Relaxed structures from a DFT study of interstitial B at the coincidence interface of tetragonal MoSi2(110) with N-terminated TiN(111)

They can include metastable forms and reference structures, such as a clean host or a free molecule. Learned potentials proposed many of the starting structures, and made any amorphous part.

A slab (BMo26N36Si52Ti27), relaxed in r2SCAN with the first 30 atoms held:
142
Lattice="9.0347 0 0 4.4959 7.8367 0 0 0 35.65" pbc="T T F"
Ti 1.481 0.875 12.351
Ti 4.508 0.895 12.445
Ti 7.517 0.874 12.396
Ti 2.994 3.488 12.399
Ti 5.972 3.499 12.375
Ti 9.009 3.476 12.351
Ti 4.486 6.066 12.375
Ti 10.533 6.091 12.445
Ti 7.482 6.087 12.453
N 2.892 0.066 13.424
N 4.514 2.606 13.414
N 9.011 5.101 13.424
N 6.029 5.245 13.409
N 12.02 5.245 13.414
N 6.098 0.053 13.511
N 10.524 2.616 13.512
N 0.005 0.003 13.567
N 7.52 2.629 13.567
Mo 9.047 1.76 15.047
Si 2.433 0.372 15.161
Si 6.674 0.386 15.235
Si 2.192 3.023 15.203
Si 6.799 3.035 15.232
Si 9.047 4.551 15.161
Si 4.495 7.013 15.232
Mo 4.515 1.828 15.449
Mo 11.346 5.633 15.449
Mo 6.718 5.645 15.455
Si 4.536 4.381 15.595
Si 8.975 6.952 15.67
N 2.998 0.002 6.501
N 6.01 0.002 6.505
N 9.02 0.001 6.502
N 4.497 2.613 6.504
N 7.507 2.613 6.502
N 10.519 2.613 6.5
N 5.995 5.226 6.502
N 9.007 5.226 6.501
N 12.018 5.227 6.504
Ti 2.992 1.741 7.242
Ti 6 1.741 7.247
Ti 9.014 1.741 7.234
Ti 4.49 4.354 7.247
Ti 7.501 4.354 7.242
Ti 10.512 4.355 7.242
Ti 5.989 6.966 7.242
Ti 9 6.966 7.247
Ti 12.01 6.965 7.247
N 1.497 0.873 8.787
N 4.506 0.868 8.789
N 7.514 0.873 8.792
N 2.989 3.485 8.783
N 6.004 3.486 8.78
N 9.016 3.491 8.787
N 4.491 6.099 8.78
N 7.511 6.104 8.783
N 10.509 6.103 8.789
Ti 3.012 0.008 9.899
Ti 6.017 0.006 9.92
Ti 9.022 0 9.893
Ti 4.508 2.617 9.91
Ti 7.507 2.615 9.893
Ti 10.534 2.622 9.878
Ti 6.01 5.234 9.899
Ti 9.019 5.235 9.899
Ti 12.027 5.234 9.91
N 2.994 1.747 11.124
N 6.013 1.745 11.138
N 9.014 1.742 11.129
N 7.511 4.358 11.121
N 10.519 4.354 11.124
N 5.997 6.973 11.121
N 12.019 6.974 11.139
N 4.494 4.356 11.151
N 9.01 6.972 11.155
Si 10.125 2.385 17.496
Si 3.379 1.129 17.614
Si 7.934 1.116 17.554
Si 5.641 2.396 17.616
Mo 7.9 3.698 17.594
Si 10.174 4.995 17.613
Si 12.399 6.328 17.615
Mo 5.618 7.639 17.595
Mo 3.365 3.703 17.669
Si 5.655 5.029 17.667
Si 7.861 6.307 17.708
Mo 10.165 7.641 17.662
Si 2.24 0.444 19.868
Si 6.773 0.445 19.889
Mo 4.518 1.746 19.896
Mo 9.033 1.753 19.873
Si 2.258 3.062 19.88
Si 6.79 3.064 19.859
Si 9.013 4.348 19.866
Si 4.484 4.351 19.881
Mo 6.76 5.669 19.898
Mo 11.276 5.677 19.894
Si 4.517 6.993 19.859
Si 9.037 6.988 19.896
Si 3.398 1.104 22.141
Si 7.92 1.109 22.12
Si 5.631 2.402 22.141
Si 10.146 2.396 22.134
Mo 3.384 3.715 22.146
Mo 7.896 3.71 22.147
Si 10.163 5.026 22.135
Si 12.401 6.318 22.135
Si 5.644 5.024 22.168
Si 7.87 6.314 22.159
Mo 5.628 7.63 22.152
Mo 10.143 7.629 22.156
Si 2.253 0.429 24.443
Si 6.776 0.445 24.377
Mo 4.509 1.768 24.416
Mo 9.029 1.755 24.398
Si 2.283 3.08 24.356
Si 6.774 3.064 24.414
Si 8.986 4.355 24.412
Mo 6.755 5.66 24.43
Mo 11.281 5.665 24.41
Si 4.513 6.986 24.412
Si 9.023 6.984 24.406
Si 4.501 4.366 24.455
Si 10.291 2.409 26.475
Si 10.122 5.088 26.572
Si 12.418 6.315 26.649
Mo 5.619 7.636 26.649
Mo 10.156 7.636 26.571
Si 3.511 1.049 26.698
Si 7.848 1.06 26.678
Si 5.62 2.419 26.658
Mo 3.361 3.745 26.726
Mo 7.926 3.67 26.667
Si 5.639 5.028 26.822
Si 7.872 6.347 26.759
B 9.163 1.677 28.073
Mo 9.867 3.802 28.623
Si 10.019 6.286 28.643
Mo 2.246 1.648 28.686
Si 7.682 5.015 28.873
Si 6.516 6.962 28.887
Si 3.277 3.858 29.19

A slab (BMo26N36Si52Ti27, net moment 0.8 μB), relaxed in r2SCAN with the first 30 atoms held:
142
Lattice="9.0347 0 0 4.4959 7.8367 0 0 0 35.65" pbc="T T F"
Ti 1.481 0.875 12.351
Ti 4.508 0.895 12.445
Ti 7.517 0.874 12.396
Ti 2.994 3.488 12.399
Ti 5.972 3.499 12.375
Ti 9.009 3.476 12.351
Ti 4.486 6.066 12.375
Ti 10.533 6.091 12.445
Ti 7.482 6.087 12.453
N 2.892 0.066 13.424
N 4.514 2.606 13.414
N 9.011 5.101 13.424
N 6.029 5.245 13.409
N 12.02 5.245 13.414
N 6.098 0.053 13.511
N 10.524 2.616 13.512
N 0.005 0.003 13.567
N 7.52 2.629 13.567
Mo 9.047 1.76 15.047
Si 2.433 0.372 15.161
Si 6.674 0.386 15.235
Si 2.192 3.023 15.203
Si 6.799 3.035 15.232
Si 9.047 4.551 15.161
Si 4.495 7.013 15.232
Mo 4.515 1.828 15.449
Mo 11.346 5.633 15.449
Mo 6.718 5.645 15.455
Si 4.536 4.381 15.595
Si 8.975 6.952 15.67
N 2.998 0.001 6.501
N 6.01 0.002 6.505
N 9.02 0.001 6.502
N 4.497 2.613 6.504
N 7.507 2.613 6.502
N 10.519 2.613 6.5
N 5.995 5.226 6.502
N 9.007 5.226 6.501
N 12.018 5.227 6.504
Ti 2.991 1.741 7.242
Ti 6 1.741 7.247
Ti 9.014 1.741 7.234
Ti 4.49 4.354 7.247
Ti 7.501 4.354 7.242
Ti 10.512 4.355 7.242
Ti 5.989 6.966 7.242
Ti 9 6.966 7.247
Ti 12.01 6.965 7.247
N 1.497 0.873 8.787
N 4.506 0.868 8.789
N 7.514 0.873 8.792
N 2.989 3.485 8.783
N 6.004 3.486 8.78
N 9.016 3.49 8.787
N 4.491 6.099 8.78
N 7.51 6.104 8.783
N 10.509 6.103 8.789
Ti 3.012 0.008 9.9
Ti 6.017 0.006 9.92
Ti 9.022 0 9.893
Ti 4.508 2.617 9.909
Ti 7.507 2.615 9.893
Ti 10.534 2.622 9.878
Ti 6.01 5.234 9.899
Ti 9.019 5.235 9.899
Ti 12.027 5.234 9.91
N 2.994 1.747 11.124
N 6.013 1.745 11.138
N 9.014 1.742 11.129
N 7.511 4.358 11.121
N 10.519 4.354 11.124
N 5.997 6.973 11.121
N 12.019 6.974 11.138
N 4.494 4.357 11.151
N 9.01 6.972 11.155
Si 10.125 2.385 17.499
Si 3.378 1.129 17.614
Si 7.935 1.116 17.557
Si 5.641 2.396 17.616
Mo 7.9 3.698 17.591
Si 10.174 4.995 17.614
Si 12.399 6.327 17.616
Mo 5.618 7.638 17.591
Mo 3.365 3.702 17.668
Si 5.654 5.028 17.668
Si 7.862 6.307 17.707
Mo 10.165 7.641 17.659
Si 2.239 0.445 19.869
Si 6.776 0.445 19.891
Mo 4.517 1.745 19.892
Mo 9.034 1.753 19.869
Si 2.256 3.06 19.883
Si 6.792 3.063 19.855
Si 4.479 4.348 19.887
Si 9.014 4.347 19.869
Mo 6.76 5.669 19.892
Mo 11.276 5.676 19.892
Si 4.516 6.993 19.858
Si 9.039 6.989 19.894
Si 3.396 1.108 22.145
Si 7.924 1.11 22.132
Si 5.632 2.402 22.128
Mo 7.898 3.71 22.138
Si 10.168 5.021 22.142
Si 7.875 6.315 22.145
Si 12.399 6.316 22.136
Mo 5.626 7.63 22.142
Si 10.149 2.398 22.151
Mo 3.376 3.71 22.155
Si 5.64 5.021 22.152
Mo 10.149 7.63 22.152
Si 2.24 0.423 24.424
Si 6.786 0.455 24.392
Mo 4.511 1.76 24.406
Mo 9.034 1.757 24.405
Si 6.774 3.063 24.404
Si 4.492 4.356 24.433
Si 9.001 4.356 24.401
Mo 6.756 5.661 24.39
Mo 11.283 5.671 24.42
Si 4.51 6.979 24.413
Si 9.037 6.984 24.388
Si 2.252 3.062 24.472
Si 3.447 1.149 26.588
Mo 7.886 3.739 26.621
Si 10.154 5.061 26.606
Si 7.863 6.264 26.626
Mo 5.648 7.58 26.612
Mo 10.143 7.628 26.603
Si 7.917 1.075 26.676
Si 10.05 2.333 26.742
Si 5.675 2.422 26.656
Mo 3.4 3.716 26.719
Si 5.617 4.999 26.719
Si 12.433 6.333 26.674
B 8.441 7.72 28.155
Mo 2.316 1.512 28.686
Mo 10.073 3.882 28.724
Si 10.158 6.312 28.719
Si 7.797 4.848 28.844
Si 6.678 6.873 28.916
Si 3.59 3.446 29.161

A slab (Mo26N36Si52Ti27, net moment 1.1 μB), relaxed in r2SCAN with the first 30 atoms held:
141
Lattice="9.0347 0 0 4.4959 7.8367 0 0 0 35.65" pbc="T T F"
Ti 1.481 0.875 12.351
Ti 4.508 0.895 12.445
Ti 7.517 0.874 12.396
Ti 2.994 3.488 12.399
Ti 5.972 3.499 12.375
Ti 9.009 3.476 12.351
Ti 4.486 6.066 12.375
Ti 10.533 6.091 12.445
Ti 7.482 6.087 12.453
N 2.892 0.066 13.424
N 4.514 2.606 13.414
N 9.011 5.101 13.424
N 6.029 5.245 13.409
N 12.02 5.245 13.414
N 6.098 0.053 13.511
N 10.524 2.616 13.512
N 0.005 0.003 13.567
N 7.52 2.629 13.567
Mo 9.047 1.76 15.047
Si 2.433 0.372 15.161
Si 6.674 0.386 15.235
Si 2.192 3.023 15.203
Si 6.799 3.035 15.232
Si 9.047 4.551 15.161
Si 4.495 7.013 15.232
Mo 4.515 1.828 15.449
Mo 11.346 5.633 15.449
Mo 6.718 5.645 15.455
Si 4.536 4.381 15.595
Si 8.975 6.952 15.67
N 2.998 0.001 6.501
N 6.01 0.002 6.505
N 9.02 0.001 6.502
N 4.497 2.613 6.504
N 7.507 2.613 6.502
N 10.519 2.613 6.5
N 5.995 5.226 6.502
N 9.007 5.226 6.501
N 12.018 5.227 6.504
Ti 2.991 1.741 7.242
Ti 6 1.741 7.247
Ti 9.014 1.741 7.234
Ti 4.49 4.354 7.247
Ti 7.501 4.354 7.242
Ti 10.512 4.355 7.242
Ti 5.989 6.966 7.242
Ti 9 6.966 7.247
Ti 12.01 6.965 7.247
N 1.497 0.873 8.787
N 4.506 0.868 8.789
N 7.514 0.873 8.792
N 2.989 3.485 8.782
N 6.004 3.486 8.78
N 9.016 3.49 8.787
N 4.491 6.099 8.78
N 7.51 6.104 8.783
N 10.509 6.103 8.789
Ti 3.012 0.008 9.9
Ti 6.017 0.006 9.921
Ti 9.022 0 9.893
Ti 4.508 2.617 9.909
Ti 7.507 2.615 9.893
Ti 10.533 2.622 9.878
Ti 6.01 5.234 9.899
Ti 9.019 5.235 9.9
Ti 12.027 5.234 9.909
N 2.994 1.748 11.124
N 6.013 1.745 11.138
N 9.014 1.742 11.129
N 7.511 4.358 11.121
N 10.519 4.354 11.124
N 5.997 6.973 11.121
N 12.019 6.974 11.138
N 4.494 4.357 11.15
N 9.01 6.972 11.154
Si 10.126 2.385 17.5
Si 3.378 1.129 17.616
Si 7.934 1.116 17.559
Si 5.642 2.396 17.617
Mo 7.9 3.698 17.587
Si 10.174 4.995 17.614
Si 12.4 6.328 17.616
Mo 5.619 7.639 17.588
Mo 3.365 3.702 17.665
Si 5.654 5.028 17.669
Si 7.862 6.307 17.709
Mo 10.166 7.642 17.657
Si 2.241 0.445 19.87
Si 6.775 0.445 19.891
Mo 4.518 1.746 19.888
Mo 9.034 1.753 19.865
Si 2.258 3.061 19.883
Si 6.79 3.064 19.858
Si 4.483 4.35 19.889
Si 9.014 4.348 19.869
Mo 6.76 5.67 19.891
Mo 11.276 5.676 19.886
Si 4.517 6.992 19.858
Si 9.038 6.989 19.898
Si 3.397 1.108 22.147
Si 7.921 1.109 22.124
Si 5.632 2.401 22.141
Si 10.152 2.398 22.146
Mo 3.38 3.711 22.144
Mo 7.897 3.711 22.132
Si 10.167 5.023 22.14
Si 12.402 6.316 22.132
Mo 5.629 7.63 22.138
Mo 10.147 7.63 22.145
Si 5.643 5.022 22.167
Si 7.874 6.316 22.156
Si 2.261 0.431 24.43
Si 6.787 0.45 24.392
Mo 4.516 1.76 24.402
Mo 9.032 1.761 24.381
Si 2.265 3.062 24.446
Si 6.769 3.066 24.407
Si 4.496 4.36 24.449
Si 8.991 4.359 24.395
Mo 6.757 5.663 24.41
Mo 11.282 5.669 24.396
Si 4.511 6.981 24.399
Si 9.033 6.987 24.408
Si 10.128 5.068 26.543
Si 10.106 2.298 26.625
Mo 7.897 3.721 26.621
Mo 5.641 7.605 26.594
Mo 10.183 7.631 26.587
Si 3.522 1.066 26.697
Si 7.914 1.1 26.679
Si 5.643 2.419 26.658
Mo 3.366 3.743 26.707
Si 12.431 6.336 26.658
Si 5.619 5.022 26.781
Si 7.897 6.361 26.759
Mo 9.866 3.787 28.595
Si 10.076 6.253 28.634
Mo 2.295 1.67 28.683
Si 7.702 5.033 28.846
Si 6.503 6.973 28.837
Si 3.258 3.925 29.153
